Relaxed structures: Im-3m Na(110) on P-6m2 WN(10-10)

4 cells of Na(110) on 6 of WN(10-10), with [1-10] along [0001]; the film is strained by +2.0% and −2.4% in the plane and −0.2% along its normal. The learned potential PET-MAD placed the film on the substrate, for up to three pairs of terminations. DFT then relaxed up to 6 Å on each side of the interface, with the rest of the substrate held and the rest of the film rigid, and the same atoms of each slab alone.

The strained slab of Im-3m Na(110) alone (Na16), relaxed in r2SCAN+rVV10:
16
Lattice="0 5.7755 0 -8.5346 0 0 0 0 22.4" pbc="T T F"
Na -6.749 1.494 6.836
Na -2.488 1.492 6.841
Na -4.622 4.382 6.808
Na -0.356 4.38 6.798
Na -4.625 1.489 9.745
Na -0.359 1.49 9.731
Na -6.768 4.378 9.706
Na -2.491 4.381 9.706
Na -6.754 1.476 12.652
Na -2.486 1.476 12.652
Na -4.62 4.364 12.652
Na -0.353 4.364 12.652
Na -4.62 1.48 15.602
Na -0.352 1.48 15.602
Na -6.753 4.368 15.602
Na -2.486 4.368 15.602
